Relaxed point defects in MoWTe4 (Cm)

Each is one defect in a periodic cell, named by the atoms that it adds and removes. Nearby atoms may have rearranged, and its site needn't be the most stable one. Unless it was free, the lattice is the bulk crystal's, which may come from another functional.

One interstitial Mo atom (Mo10Te36W9, charge +3, atomic moments summing to 2.7 μB), loosely relaxed in r2SCAN+rVV10:
55
Lattice="0 10.6368 0 8.0843 5.3184 -6.0678 -5.4352 5.3184 -12.1657" pbc="T T T"
W 2.163 12.341 -15.207
W 2.153 15.929 -15.192
W 2.172 19.462 -15.18
Te 0.235 10.604 -14.475
Te 0.238 17.686 -14.466
Te 0.261 14.134 -14.448
Te 3.796 10.596 -13.908
Te 3.766 14.136 -13.943
Te 3.785 17.689 -13.9
Mo 1.712 10.663 -12.167
Mo -5.421 12.382 -12.153
Mo -5.422 15.911 -12.154
Mo 1.719 14.157 -12.122
Mo 1.701 17.632 -12.149
Te -0.168 8.843 -11.498
Te -0.224 12.406 -11.417
Te -0.238 15.9 -11.418
Te -3.835 7.077 -10.883
Te 3.282 8.837 -10.869
Te -3.854 10.579 -10.874
Te 3.371 12.384 -10.878
Te -3.818 14.15 -10.866
Te 3.376 15.933 -10.868
Mo -2.079 8.846 -9.597
W 1.286 12.38 -9.159
W 1.281 15.909 -9.166
W 1.202 8.839 -9.108
Te -0.628 14.145 -8.357
Te -0.639 6.963 -8.276
Te 6.575 8.828 -8.346
Te -0.642 10.707 -8.273
Te 6.602 12.373 -8.323
Te 6.603 15.916 -8.327
Te 2.856 7.081 -7.857
Te 2.868 10.586 -7.853
Te 2.906 14.151 -7.861
Mo 8.058 8.821 -6.08
Mo 0.846 14.148 -6.069
Mo 0.834 7.086 -6.012
Mo 0.833 10.574 -6.017
Te -1.073 5.272 -5.269
Te 6.144 7.041 -5.339
Te -1.11 8.832 -5.267
Te 6.147 10.611 -5.332
Te -1.073 12.39 -5.268
Te 6.162 14.146 -5.327
Te 2.486 5.289 -4.805
Te 2.518 8.836 -4.801
Te 2.487 12.378 -4.805
W 0.431 5.272 -3.01
W 0.435 8.826 -3.039
W 0.431 12.381 -3.011
Te 2.07 3.51 -1.762
Te 2.069 7.063 -1.774
Te 2.069 10.596 -1.776

One interstitial Mo atom (Mo10Te36W9, charge +1, atomic moments summing to 0.9 μB), relaxed in r2SCAN+rVV10:
55
Lattice="0 10.6368 0 8.0843 5.3184 -6.0678 -5.4352 5.3184 -12.1657" pbc="T T T"
Mo 2.636 14.182 -18.174
W 2.21 12.428 -15.224
W 2.209 15.931 -15.23
W 2.209 19.503 -15.214
Te 0.298 10.654 -14.482
Te 0.273 14.183 -14.475
Te 0.3 17.712 -14.483
Te 3.829 10.658 -13.96
Te 3.824 17.71 -13.965
Te 3.849 14.186 -13.944
Mo 1.752 7.112 -12.187
Mo 1.755 10.613 -12.187
Mo 1.759 14.179 -12.207
Te -0.28 8.866 -11.617
Te -0.164 12.42 -11.442
Te -0.163 15.946 -11.441
Te 3.516 8.865 -11.057
Te -3.79 7.092 -10.893
Te -3.787 10.639 -10.893
Te 3.379 12.42 -10.921
Te -3.811 14.185 -10.91
Te 3.378 15.949 -10.923
W 1.36 8.856 -9.57
W 1.308 12.461 -9.163
W 1.311 15.912 -9.16
Te -0.588 7.09 -8.433
Te -0.584 10.642 -8.43
Te 6.608 8.863 -8.296
Te 6.584 12.395 -8.331
Te -0.61 14.185 -8.349
Te 6.581 15.977 -8.332
Te 2.926 7.095 -7.929
Te 2.915 10.636 -7.943
Te 2.918 14.187 -7.833
Mo 1.006 8.862 -7.042
Mo 8.081 12.378 -6.064
Mo 0.848 3.544 -5.991
Mo 0.833 6.7 -5.833
Mo 0.826 11.017 -5.82
Te -1.219 5.218 -5.253
Te 6.141 7.089 -5.315
Te -1.031 8.859 -5.258
Te 6.136 10.635 -5.318
Te -1.218 12.515 -5.257
Te 6.181 14.184 -5.327
Te 2.457 8.869 -4.755
Te 2.632 5.209 -4.699
Te 2.633 12.522 -4.706
W 0.426 5.316 -3.056
W 0.428 12.413 -3.06
W 0.413 8.869 -2.947
Te 2.06 7.076 -1.757
Te 2.065 10.664 -1.759
Te 2.021 3.549 -1.737
Mo 0 0.026 -0.003

Te in place of one W atom (Mo9Te37W8, charge +2, atomic moments summing to 1.4 μB), relaxed in r2SCAN+rVV10:
54
Lattice="0 10.6368 0 8.0843 5.3184 -6.0678 -5.4352 5.3184 -12.1657" pbc="T T T"
W 2.206 19.454 -15.256
W 2.206 12.448 -15.243
W 2.193 15.947 -15.186
Te 0.228 14.173 -14.539
Te 0.234 17.73 -14.541
Te 0.333 10.632 -14.439
Te 3.878 14.181 -13.997
Te 3.876 17.729 -14.004
Te 3.776 10.633 -13.939
Mo 1.766 14.1 -12.33
Mo 1.77 17.793 -12.332
Mo 1.748 10.637 -12.076
Te -0.029 15.951 -11.503
Te -0.155 8.838 -11.395
Te -0.165 12.419 -11.4
Te 3.271 15.948 -11.041
Te -3.791 7.085 -10.911
Te 3.372 8.836 -10.895
Te -3.822 10.639 -10.913
Te 3.385 12.437 -10.898
Te -3.782 14.194 -10.913
W 1.317 9.109 -9.077
W 1.326 12.155 -9.088
Te 6.622 8.871 -8.362
Te 6.633 12.408 -8.365
Te 1.243 5.323 -8.31
Te -0.7 7.372 -8.309
Te -0.756 10.638 -8.333
Te -0.692 13.901 -8.321
Te 6.587 15.962 -8.34
Te 3.071 7.409 -7.751
Te 3.111 10.635 -7.778
Te 3.069 13.883 -7.765
Mo 0.897 10.638 -6.137
Mo 0.889 7.137 -6.01
Mo 0.885 14.147 -6.015
Te -1.05 5.32 -5.321
Te 6.156 7.086 -5.341
Te -1.039 8.902 -5.276
Te 6.187 10.636 -5.337
Te -1.031 12.385 -5.276
Te 6.149 14.183 -5.347
Te 2.556 5.326 -4.799
Te 2.515 8.906 -4.76
Te 2.509 12.386 -4.761
W 0.465 5.31 -3.061
W 0.449 8.897 -3.009
W 0.45 12.388 -2.999
Te 2.089 3.55 -1.764
Te 2.079 7.094 -1.77
Te 2.095 10.642 -1.732
Mo 0.007 3.522 -0.016
Mo 0.009 7.116 -0.011
Mo 0.001 10.63 0

Te in place of one W atom (Mo9Te37W8, charge +4), relaxed in r2SCAN+rVV10:
54
Lattice="0 10.6368 0 8.0843 5.3184 -6.0678 -5.4352 5.3184 -12.1657" pbc="T T T"
Mo 2.653 10.627 -18.214
W 2.215 12.476 -15.253
W 2.217 19.436 -15.277
W 2.193 15.938 -15.14
Te 0.204 14.17 -14.564
Te 0.221 17.734 -14.575
Te 0.357 10.635 -14.462
Te 3.765 10.635 -13.954
Te 3.908 14.18 -13.994
Te 3.894 17.735 -14.016
Mo 1.765 7.254 -12.384
Mo 1.756 14.005 -12.378
Mo -5.409 12.459 -12.182
Mo 1.739 10.642 -12.064
Te -0.19 8.869 -11.424
Te -0.206 12.392 -11.425
Te 0.152 15.954 -11.447
Te 3.026 15.951 -11.024
Te -3.774 7.083 -10.912
Te 3.394 8.866 -10.91
Te -3.832 10.64 -10.905
Te 3.408 12.413 -10.913
Te -3.755 14.201 -10.918
W 1.308 9.102 -9.114
W 1.322 12.159 -9.128
Te 6.621 8.87 -8.352
Te 6.632 12.407 -8.353
Te -0.678 7.373 -8.321
Te -0.754 10.636 -8.341
Te -0.67 13.885 -8.316
Te 6.604 15.964 -8.334
Te 1.224 5.314 -8.156
Te 3.042 7.427 -7.762
Te 3.101 10.634 -7.798
Te 3.043 13.856 -7.765
Mo 0.894 10.635 -6.14
Mo 0.876 3.492 -5.978
Mo 0.876 7.15 -5.983
Te 6.156 7.094 -5.351
Te 6.146 14.179 -5.359
Te -1.063 5.319 -5.296
Te -1.053 8.916 -5.265
Te 6.219 10.635 -5.332
Te -1.047 12.367 -5.264
Te 2.562 5.328 -4.785
Te 2.525 8.914 -4.759
Te 2.523 12.371 -4.756
W 0.46 1.765 -3.007
W 0.468 5.31 -3.041
W 0.456 8.884 -3.017
Te 2.109 3.552 -1.764
Te 2.096 7.093 -1.771
Te 2.089 10.644 -1.725
Mo 0.023 3.505 -0.024

Te in place of one W atom (Mo9Te37W8, charge -2), relaxed in r2SCAN+rVV10:
54
Lattice="0 10.6368 0 8.0843 5.3184 -6.0678 -5.4352 5.3184 -12.1657" pbc="T T T"
W 2.224 15.934 -15.292
W 2.197 8.914 -15.219
W 2.198 12.347 -15.198
Te 0.309 14.161 -14.509
Te 0.324 17.73 -14.505
Te 0.259 10.632 -14.371
Te 3.844 14.147 -14.017
Te 3.831 17.747 -14.033
Te 3.844 10.63 -13.873
Mo 1.791 14.31 -12.24
Mo 1.802 17.584 -12.223
Mo 1.775 10.634 -12.118
Te -0.434 15.953 -11.824
Te -0.068 8.796 -11.308
Te -0.07 12.477 -11.306
Te 3.866 15.939 -11.281
Te -3.83 7.075 -10.91
Te -3.778 10.632 -10.948
Te -3.821 14.194 -10.91
Te 3.317 8.803 -10.81
Te 3.309 12.48 -10.808
Te 1.481 15.993 -9.796
W 1.306 9.053 -8.945
W 1.3 12.236 -8.938
Te 6.591 8.868 -8.354
Te 6.604 12.4 -8.352
Te -0.562 7.163 -8.279
Te -0.755 10.642 -8.301
Te -0.581 14.111 -8.276
Te 6.535 15.947 -8.342
Te 2.955 7.204 -7.744
Te 3.083 10.645 -7.733
Te 2.943 14.094 -7.745
Mo 8.067 8.87 -6.07
Mo 0.878 10.618 -6.106
Mo 8.063 12.398 -6.051
Mo 8.059 15.938 -6.089
Mo 0.876 3.556 -5.957
Mo 0.885 7.089 -5.948
Te -1.064 5.32 -5.314
Te 6.156 7.077 -5.311
Te -1.04 8.852 -5.301
Te 6.133 10.627 -5.348
Te -1.024 12.406 -5.288
Te 6.14 14.181 -5.319
Te 2.545 5.316 -4.773
Te 2.5 8.887 -4.754
Te 2.477 12.386 -4.753
W 0.439 5.303 -3.056
W 0.402 1.732 -2.981
W 0.402 8.899 -3.015
Te 2.046 3.531 -1.766
Te 2.031 7.101 -1.771
Te 2.041 10.627 -1.768

Te in place of one W atom (Mo9Te37W8, charge -4), relaxed in r2SCAN+rVV10:
54
Lattice="0 10.6368 0 8.0843 5.3184 -6.0678 -5.4352 5.3184 -12.1657" pbc="T T T"
W 2.203 19.478 -15.257
W 2.205 12.417 -15.245
W 2.181 15.954 -15.194
Te 0.294 10.632 -14.451
Te 0.243 14.165 -14.51
Te 0.243 17.744 -14.512
Te 3.847 14.173 -13.981
Te 3.85 17.727 -13.985
Te 3.815 10.627 -13.939
Mo 1.766 14.2 -12.311
Mo 1.767 17.7 -12.309
Mo 1.76 10.619 -12.171
Te -0.147 15.941 -11.481
Te -0.098 8.823 -11.358
Te -0.089 12.433 -11.35
Te 3.375 15.951 -10.98
Te -3.799 7.097 -10.917
Te 3.318 8.821 -10.879
Te -3.844 10.639 -10.921
Te 3.298 12.444 -10.868
Te -3.793 14.187 -10.918
W 1.314 9.079 -8.991
W 1.297 12.205 -8.948
Te 6.606 8.874 -8.395
Te 6.633 12.414 -8.401
Te 6.606 15.961 -8.359
Te -0.764 7.377 -8.317
Te -0.777 10.635 -8.324
Te -0.747 13.924 -8.336
Te 1.225 5.331 -8.201
Te 3.138 7.398 -7.754
Te 3.12 10.644 -7.767
Te 3.157 13.895 -7.76
Mo 0.898 10.598 -6.162
Mo 0.905 7.249 -6.077
Mo 0.916 14.046 -6.114
Te -0.959 5.316 -5.36
Te 6.159 14.192 -5.352
Te 6.165 7.088 -5.342
Te -1.066 8.898 -5.297
Te 6.188 10.64 -5.341
Te -1.022 12.376 -5.292
Te 2.492 5.318 -4.848
Te 2.545 8.911 -4.77
Te 2.514 12.361 -4.776
W 0.45 1.767 -2.989
W 0.46 5.303 -3.019
W 0.455 8.892 -3.025
Te 2.104 3.55 -1.775
Te 2.083 7.095 -1.783
Te 2.096 10.643 -1.757
Mo 0.003 3.521 -0.058
Mo 0.001 7.121 -0.044
Mo 0.012 10.638 -0.019

Te in place of one W atom (Mo9Te37W8, charge +3, atomic moments summing to 0.6 μB), relaxed in r2SCAN+rVV10:
54
Lattice="0 10.6368 0 8.0843 5.3184 -6.0678 -5.4352 5.3184 -12.1657" pbc="T T T"
W 2.201 19.455 -15.258
W 2.204 12.454 -15.24
W 2.187 15.94 -15.177
Te 0.225 17.73 -14.55
Te 0.214 14.169 -14.544
Te 0.334 10.634 -14.435
Te 3.876 14.178 -13.993
Te 3.866 17.728 -14.003
Te 3.773 10.633 -13.941
Mo 1.745 14.088 -12.329
Mo 1.75 17.794 -12.335
Mo 1.747 10.64 -12.065
Te -0.089 15.949 -11.56
Te -0.164 8.847 -11.397
Te -0.18 12.408 -11.403
Te 3.139 15.947 -10.989
Te -3.794 7.084 -10.91
Te 3.376 8.831 -10.902
Te -3.831 10.638 -10.91
Te 3.395 12.438 -10.906
Te -3.784 14.196 -10.911
W 1.327 9.107 -9.081
W 1.34 12.161 -9.099
Te 6.615 8.875 -8.364
Te 6.627 12.406 -8.366
Te 1.316 5.315 -8.263
Te -0.637 7.345 -8.331
Te -0.747 10.639 -8.342
Te -0.633 13.918 -8.335
Te 6.591 15.965 -8.347
Te 3.127 10.639 -7.786
Te 3.084 7.433 -7.736
Te 3.09 13.854 -7.742
Mo 0.907 10.639 -6.149
Mo 8.078 15.947 -6.062
Mo 0.902 3.51 -6
Mo 0.902 7.139 -5.996
Te -1.04 5.32 -5.321
Te 6.152 7.088 -5.342
Te -1.037 8.908 -5.292
Te 6.189 10.634 -5.337
Te -1.029 12.385 -5.292
Te 6.142 14.183 -5.348
Te 2.57 5.329 -4.783
Te 2.522 8.914 -4.752
Te 2.52 12.378 -4.753
W 0.467 5.312 -3.051
W 0.447 1.767 -3.012
W 0.443 8.885 -3.022
Te 2.093 3.551 -1.759
Te 2.08 7.097 -1.765
Te 2.076 10.645 -1.737
Mo 0.004 3.517 -0.021
Mo 0.006 7.124 -0.014

Te in place of one W atom (Mo9Te37W8, charge +1, atomic moments summing to 0.8 μB), relaxed in r2SCAN+rVV10:
54
Lattice="0 10.6368 0 8.0843 5.3184 -6.0678 -5.4352 5.3184 -12.1657" pbc="T T T"
W 2.203 12.424 -15.243
W 2.185 15.954 -15.204
W 2.203 19.462 -15.247
Te 0.244 14.17 -14.516
Te 0.232 17.733 -14.538
Te 0.322 10.624 -14.426
Te 3.851 14.174 -14.004
Te 3.854 17.722 -13.985
Te 3.786 10.626 -13.931
Mo 1.768 14.137 -12.295
Mo 1.732 17.729 -12.315
Mo 1.752 10.629 -12.083
Te -0.182 15.953 -11.555
Te -0.146 8.823 -11.375
Te -0.146 12.424 -11.392
Te 3.298 15.931 -11.007
Te -3.797 7.085 -10.913
Te 3.342 8.794 -10.89
Te -3.824 10.639 -10.915
Te 3.381 12.439 -10.897
Te -3.793 14.191 -10.912
W 1.34 12.156 -9.071
W 1.324 9.116 -9.045
Te 1.322 5.331 -8.388
Te 6.62 8.875 -8.371
Te 6.633 12.409 -8.375
Te -0.672 7.351 -8.309
Te -0.756 10.645 -8.334
Te -0.649 13.931 -8.343
Te 6.58 15.965 -8.348
Te 3.13 10.642 -7.772
Te 3.099 7.416 -7.718
Te 3.098 13.885 -7.739
Mo 0.905 10.646 -6.146
Mo 0.903 3.526 -6.02
Mo 0.904 7.133 -6.006
Te -1.04 5.324 -5.337
Te 6.154 7.083 -5.338
Te -1.032 8.905 -5.295
Te 6.172 10.636 -5.339
Te -1.021 12.4 -5.298
Te 6.153 14.186 -5.343
Te 2.565 5.33 -4.791
Te 2.515 8.913 -4.756
Te 2.508 12.393 -4.76
W 0.465 5.313 -3.069
W 0.44 8.906 -3.015
W 0.441 12.389 -3.005
Te 2.078 3.55 -1.763
Te 2.07 7.1 -1.771
Te 2.091 10.647 -1.743
Mo -0.003 3.527 -0.015
Mo -0.002 7.108 -0.014
Mo 0 10.633 -0.012

Te in place of one W atom (Mo9Te37W8, charge -1, atomic moments summing to 0.8 μB), loosely relaxed in r2SCAN+rVV10:
54
Lattice="0 10.6368 0 8.0843 5.3184 -6.0678 -5.4352 5.3184 -12.1657" pbc="T T T"
W 2.225 15.938 -15.284
W 2.198 8.913 -15.211
W 2.2 12.344 -15.199
Te 0.313 14.16 -14.502
Te 0.323 17.73 -14.499
Te 0.255 10.632 -14.383
Te 3.837 14.146 -14.011
Te 3.832 17.75 -14.022
Te 3.854 10.627 -13.883
Mo 1.786 14.292 -12.222
Mo 1.8 17.588 -12.215
Mo 1.776 10.635 -12.136
Te -0.431 15.953 -11.818
Te -0.079 8.805 -11.323
Te -0.073 12.462 -11.312
Te 3.854 15.923 -11.276
Te -3.826 7.076 -10.907
Te -3.78 10.634 -10.944
Te -3.823 14.192 -10.908
Te 3.312 8.809 -10.814
Te 3.34 12.459 -10.828
Te 1.481 16.008 -9.797
W 1.288 9.054 -8.959
W 1.335 12.237 -8.97
Te 6.593 8.865 -8.353
Te 6.597 12.396 -8.354
Te -0.602 7.194 -8.286
Te -0.745 10.673 -8.304
Te -0.54 14.122 -8.259
Te 6.537 15.95 -8.333
Te 2.931 7.205 -7.733
Te 3.078 10.625 -7.733
Te 2.977 14.066 -7.741
Mo 8.068 8.868 -6.068
Mo 0.878 10.636 -6.097
Mo 8.063 12.398 -6.055
Mo 8.057 15.942 -6.081
Mo 0.872 3.5 -5.969
Mo 0.882 7.132 -5.961
Te -1.046 5.314 -5.331
Te 6.15 7.08 -5.31
Te -1.052 8.873 -5.3
Te 6.136 10.628 -5.342
Te -1.045 12.391 -5.268
Te 6.139 14.18 -5.312
Te 2.524 5.318 -4.796
Te 2.5 8.906 -4.74
Te 2.5 12.379 -4.746
W 0.436 5.302 -3.063
W 0.408 1.734 -2.983
W 0.397 8.894 -3.011
Te 2.048 3.535 -1.766
Te 2.031 7.095 -1.773
Te 2.037 10.625 -1.759

Te in place of one W atom (Mo9Te37W8, charge -3, atomic moments summing to 0.9 μB), relaxed in r2SCAN+rVV10:
54
Lattice="0 10.6368 0 8.0843 5.3184 -6.0678 -5.4352 5.3184 -12.1657" pbc="T T T"
W 2.205 19.486 -15.251
W 2.21 12.406 -15.241
W 2.197 15.952 -15.217
Te 0.262 14.167 -14.504
Te 0.259 17.735 -14.509
Te 0.295 10.63 -14.449
Te 3.842 14.173 -13.975
Te 3.851 17.727 -13.987
Te 3.823 10.626 -13.936
Mo 1.767 14.185 -12.286
Mo 1.776 17.703 -12.299
Mo 1.764 10.625 -12.166
Te -0.144 15.944 -11.481
Te -0.099 8.823 -11.362
Te -0.11 12.423 -11.374
Te 3.389 15.949 -10.979
Te -3.799 7.094 -10.916
Te 3.327 8.823 -10.878
Te -3.817 10.637 -10.922
Te 3.331 12.437 -10.879
Te -3.794 14.186 -10.918
W 1.315 9.093 -9.003
W 1.307 12.201 -9.01
Te 6.618 8.87 -8.385
Te 6.643 12.415 -8.396
Te 1.234 5.318 -8.328
Te -0.731 7.365 -8.313
Te -0.766 10.648 -8.319
Te -0.735 13.926 -8.323
Te 6.58 15.958 -8.347
Te 3.099 7.386 -7.756
Te 3.108 10.658 -7.759
Te 3.12 13.906 -7.752
Mo 0.892 10.626 -6.134
Mo 0.894 14.086 -6.055
Mo 0.893 7.204 -6.042
Te -1.009 5.323 -5.364
Te 6.17 7.086 -5.338
Te -1.062 8.901 -5.293
Te 6.177 10.637 -5.34
Te -1.038 12.38 -5.283
Te 6.164 14.188 -5.348
Te 2.518 5.324 -4.845
Te 2.532 8.911 -4.769
Te 2.511 12.373 -4.768
W 0.458 5.304 -3.065
W 0.449 8.92 -3.02
W 0.444 12.373 -2.991
Te 2.085 3.548 -1.784
Te 2.067 7.096 -1.795
Te 2.11 10.642 -1.746
Mo 0.005 3.535 -0.037
Mo 0.003 7.103 -0.027
Mo 0.013 10.634 -0.028

Te in place of one Mo atom (Mo8Te37W9, charge +2, atomic moments summing to 1.4 μB), relaxed in r2SCAN+rVV10:
54
Lattice="0 10.6368 0 8.0843 5.3184 -6.0678 -5.4352 5.3184 -12.1657" pbc="T T T"
Mo 2.642 14.418 -18.169
Mo 2.646 17.489 -18.184
Te 2.589 10.64 -17.447
W 2.224 15.955 -15.262
W 2.214 8.834 -15.135
W 2.218 12.454 -15.13
Te 0.287 10.641 -14.433
Te 0.294 14.219 -14.397
Te 0.303 17.705 -14.396
Te 3.873 10.644 -13.909
Te 3.836 14.225 -13.878
Te 3.828 17.702 -13.881
Mo 1.789 10.63 -12.157
Mo 1.773 7.074 -12.109
Mo 1.774 14.212 -12.12
Te -0.147 8.872 -11.41
Te -0.135 12.412 -11.414
Te -0.177 15.962 -11.397
Te 3.423 8.867 -10.874
Te 3.413 12.416 -10.879
Te 3.425 15.962 -10.853
Te -3.672 7.401 -10.789
Te -3.649 10.64 -10.831
Te -3.671 13.891 -10.798
W 1.33 8.834 -9.143
W 1.332 12.443 -9.137
W 1.325 15.947 -9.129
Te 6.739 15.95 -8.476
Te -0.599 7.083 -8.385
Te -0.563 10.637 -8.382
Te -0.607 14.188 -8.39
Te 6.611 8.837 -8.343
Te 6.597 12.42 -8.35
Te 2.958 7.08 -7.859
Te 2.919 10.639 -7.863
Te 2.968 14.198 -7.86
Mo 0.877 7.124 -6.106
Mo 0.878 14.14 -6.12
Mo 0.861 10.629 -6.045
Te -1.111 8.848 -5.428
Te -1.107 12.419 -5.432
Te -1.005 5.314 -5.315
Te 6.058 7.352 -5.254
Te 6.008 10.638 -5.284
Te 6.062 13.918 -5.267
Te 2.566 8.858 -4.884
Te 2.564 12.415 -4.891
Te 2.462 5.315 -4.811
W 0.441 8.772 -3.244
W 0.446 12.48 -3.248
W 0.424 5.321 -2.976
Te 1.943 10.628 -1.956
Te 2.039 3.514 -1.78
Te 2.053 7.119 -1.782

Te in place of one Mo atom (Mo8Te37W9, charge +4), relaxed in r2SCAN+rVV10:
54
Lattice="0 10.6368 0 8.0843 5.3184 -6.0678 -5.4352 5.3184 -12.1657" pbc="T T T"
Mo 2.632 14.381 -18.174
Mo 2.639 17.522 -18.201
Te 2.635 10.631 -17.329
W 2.222 15.955 -15.248
W 2.217 8.827 -15.11
W 2.222 12.449 -15.117
Te 0.287 10.64 -14.416
Te 0.299 14.218 -14.379
Te 0.301 17.699 -14.375
Te 3.888 10.644 -13.893
Te 3.836 14.227 -13.87
Te 3.832 17.693 -13.864
Mo 1.782 7.068 -12.086
Mo 1.798 10.634 -12.148
Mo 1.782 14.217 -12.097
Te -0.139 8.873 -11.399
Te -0.131 12.409 -11.402
Te -0.188 15.962 -11.399
Te 3.436 8.872 -10.862
Te 3.425 12.415 -10.87
Te -3.654 7.431 -10.776
Te -3.675 10.642 -10.841
Te -3.656 13.853 -10.772
Te 3.458 15.963 -10.841
W 1.338 15.941 -9.157
W 1.344 8.853 -9.134
W 1.345 12.432 -9.128
Te 6.838 15.955 -8.471
Te -0.566 7.087 -8.375
Te 6.597 8.875 -8.364
Te -0.565 10.635 -8.389
Te 6.573 12.396 -8.363
Te -0.586 14.184 -8.39
Te 2.967 14.201 -7.855
Te 2.947 7.079 -7.847
Te 2.936 10.641 -7.846
Mo 0.88 14.159 -6.084
Mo 0.877 7.117 -6.043
Mo 0.857 10.612 -6.027
Te -1.159 8.845 -5.473
Te -1.139 12.42 -5.488
Te -1.044 5.318 -5.366
Te 6.084 7.332 -5.277
Te 6.028 10.64 -5.274
Te 6.084 13.927 -5.267
Te 2.607 8.876 -4.867
Te 2.582 12.403 -4.891
Te 2.51 5.313 -4.827
W 0.414 8.703 -3.334
W 0.416 12.546 -3.34
W 0.419 5.334 -3.077
Te 1.688 10.628 -1.95
Te 2.016 3.545 -1.809
Te 2.036 7.099 -1.808

Te in place of one Mo atom (Mo8Te37W9, charge -2), relaxed in r2SCAN+rVV10:
54
Lattice="0 10.6368 0 8.0843 5.3184 -6.0678 -5.4352 5.3184 -12.1657" pbc="T T T"
Mo 2.645 14.342 -18.153
Mo 2.642 17.592 -18.178
Te 2.582 10.635 -17.628
W 2.212 12.474 -15.162
W 2.21 15.965 -15.219
W 2.204 19.44 -15.166
Te 0.304 10.642 -14.466
Te 0.282 14.214 -14.41
Te 0.281 17.712 -14.402
Te 3.831 10.64 -13.948
Te 3.833 14.22 -13.891
Te 3.831 17.71 -13.89
Mo 1.773 10.629 -12.164
Mo 1.769 14.221 -12.127
Mo 1.767 17.702 -12.119
Te -0.148 8.869 -11.415
Te -0.137 12.416 -11.426
Te -0.177 15.96 -11.398
Te 3.406 8.869 -10.891
Te 3.401 12.413 -10.898
Te 3.431 15.962 -10.871
Te -3.667 7.346 -10.792
Te -3.714 10.658 -10.84
Te -3.65 13.948 -10.784
W 1.329 8.851 -9.139
W 1.328 12.421 -9.142
W 1.337 15.955 -9.143
Te -0.588 7.084 -8.376
Te -0.581 10.637 -8.379
Te -0.59 14.189 -8.386
Te 6.634 15.945 -8.439
Te 6.647 8.835 -8.331
Te 6.628 12.406 -8.346
Te 2.962 7.091 -7.862
Te 2.939 10.639 -7.865
Te 2.964 14.188 -7.868
Mo 0.89 7.091 -6.114
Mo 0.875 10.636 -6.084
Mo 0.887 14.162 -6.122
Te -1.059 8.847 -5.374
Te -1.062 12.418 -5.375
Te -1.023 5.309 -5.327
Te 6.025 7.325 -5.254
Te 6.064 10.652 -5.288
Te 6.016 13.965 -5.264
Te 2.535 12.412 -4.856
Te 2.503 5.308 -4.815
Te 2.523 8.856 -4.846
W 0.458 12.413 -3.16
W 0.444 8.824 -3.146
W 0.443 5.311 -3.038
Te 2.062 10.626 -1.872
Te 2.03 3.519 -1.768
Te 2.041 7.102 -1.773

Te in place of one Mo atom (Mo8Te37W9, charge -4), relaxed in r2SCAN+rVV10:
54
Lattice="0 10.6368 0 8.0843 5.3184 -6.0678 -5.4352 5.3184 -12.1657" pbc="T T T"
Mo 2.61 14.099 -17.958
Te 2.636 11.298 -17.886
W 2.284 12.558 -15.499
W 2.209 16.015 -15.174
W 2.205 19.291 -15.128
Te 0.456 10.682 -14.493
Te 0.38 14.16 -14.35
Te 0.207 17.683 -14.424
Te 3.744 10.674 -14.029
Te 3.756 14.175 -13.858
Te 3.921 17.679 -13.897
Mo 1.784 17.682 -12.187
Mo 1.8 10.635 -12.074
Mo 1.762 14.202 -11.954
Te -0.11 8.859 -11.45
Te -0.166 12.379 -11.428
Te -0.191 15.976 -11.408
Te 3.415 8.827 -10.895
Te -3.789 10.683 -10.882
Te 3.458 12.387 -10.872
Te 3.453 15.987 -10.863
Te -3.793 14.082 -10.846
Te -3.291 7.419 -10.661
W 1.333 5.359 -9.167
W 1.339 12.366 -9.181
W 1.325 8.799 -9.136
Te 6.644 15.925 -8.464
Te -0.607 7.066 -8.368
Te -0.59 10.604 -8.424
Te 6.558 12.361 -8.366
Te -0.56 14.172 -8.416
Te 6.725 8.762 -8.286
Te 2.976 7.073 -7.857
Te 2.936 10.599 -7.879
Te 2.927 14.177 -7.893
Mo 0.893 7.043 -6.131
Mo 0.853 10.675 -6.126
Mo 0.873 14.134 -6.106
Te -1.031 8.83 -5.379
Te -1.116 12.409 -5.439
Te -1.039 5.283 -5.344
Te 6.141 10.672 -5.295
Te 6.175 14.104 -5.255
Te 5.66 7.377 -5.209
Te 2.445 8.869 -4.856
Te 2.589 12.401 -4.913
Te 2.498 5.272 -4.814
W 0.469 12.317 -3.299
W 0.427 5.342 -3.068
W 0.417 8.752 -3.095
Te 2.072 10.596 -1.936
Te 1.928 3.45 -1.754
Te 2.088 7.056 -1.795
Mo 0.007 7.033 -0.074

Te in place of one Mo atom (Mo8Te37W9, charge +3, atomic moments summing to 0.7 μB), relaxed in r2SCAN+rVV10:
54
Lattice="0 10.6368 0 8.0843 5.3184 -6.0678 -5.4352 5.3184 -12.1657" pbc="T T T"
Mo 2.653 14.403 -18.173
Mo 2.66 17.5 -18.196
Te 2.651 10.632 -17.403
W 2.229 15.956 -15.267
W 2.223 8.831 -15.121
W 2.226 12.452 -15.119
Te 0.29 10.639 -14.432
Te 0.292 14.222 -14.41
Te 0.299 17.704 -14.407
Te 3.883 10.646 -13.891
Te 3.837 14.228 -13.87
Te 3.832 17.696 -13.87
Mo 1.766 7.085 -12.117
Mo 1.786 10.632 -12.15
Mo 1.763 14.2 -12.128
Te -0.157 8.875 -11.409
Te -0.146 12.407 -11.411
Te -0.182 15.963 -11.401
Te 3.423 8.868 -10.871
Te 3.412 12.418 -10.876
Te 3.411 15.962 -10.859
Te -3.656 7.419 -10.771
Te -3.643 10.639 -10.833
Te -3.656 13.863 -10.774
W 1.327 8.835 -9.147
W 1.33 12.447 -9.139
W 1.32 15.944 -9.13
Te 6.684 15.95 -8.538
Te -0.595 7.085 -8.38
Te -0.563 10.636 -8.381
Te 6.591 12.41 -8.354
Te -0.607 14.187 -8.387
Te 6.61 8.854 -8.348
Te 2.954 7.081 -7.86
Te 2.914 10.639 -7.862
Te 2.968 14.199 -7.86
Mo 0.881 7.13 -6.092
Mo 0.881 14.147 -6.116
Mo 0.858 10.623 -6.037
Te -1.126 8.846 -5.434
Te -1.113 12.422 -5.441
Te -1.004 5.317 -5.317
Te 6.112 7.331 -5.281
Te 6.024 10.638 -5.293
Te 6.114 13.929 -5.283
Te 2.574 8.864 -4.877
Te 2.56 12.412 -4.888
Te 2.475 5.317 -4.819
W 0.427 8.762 -3.252
W 0.431 12.487 -3.254
W 0.432 5.326 -2.984
Te 1.81 10.629 -1.898
Te 2.044 3.517 -1.787
Te 2.063 7.122 -1.791
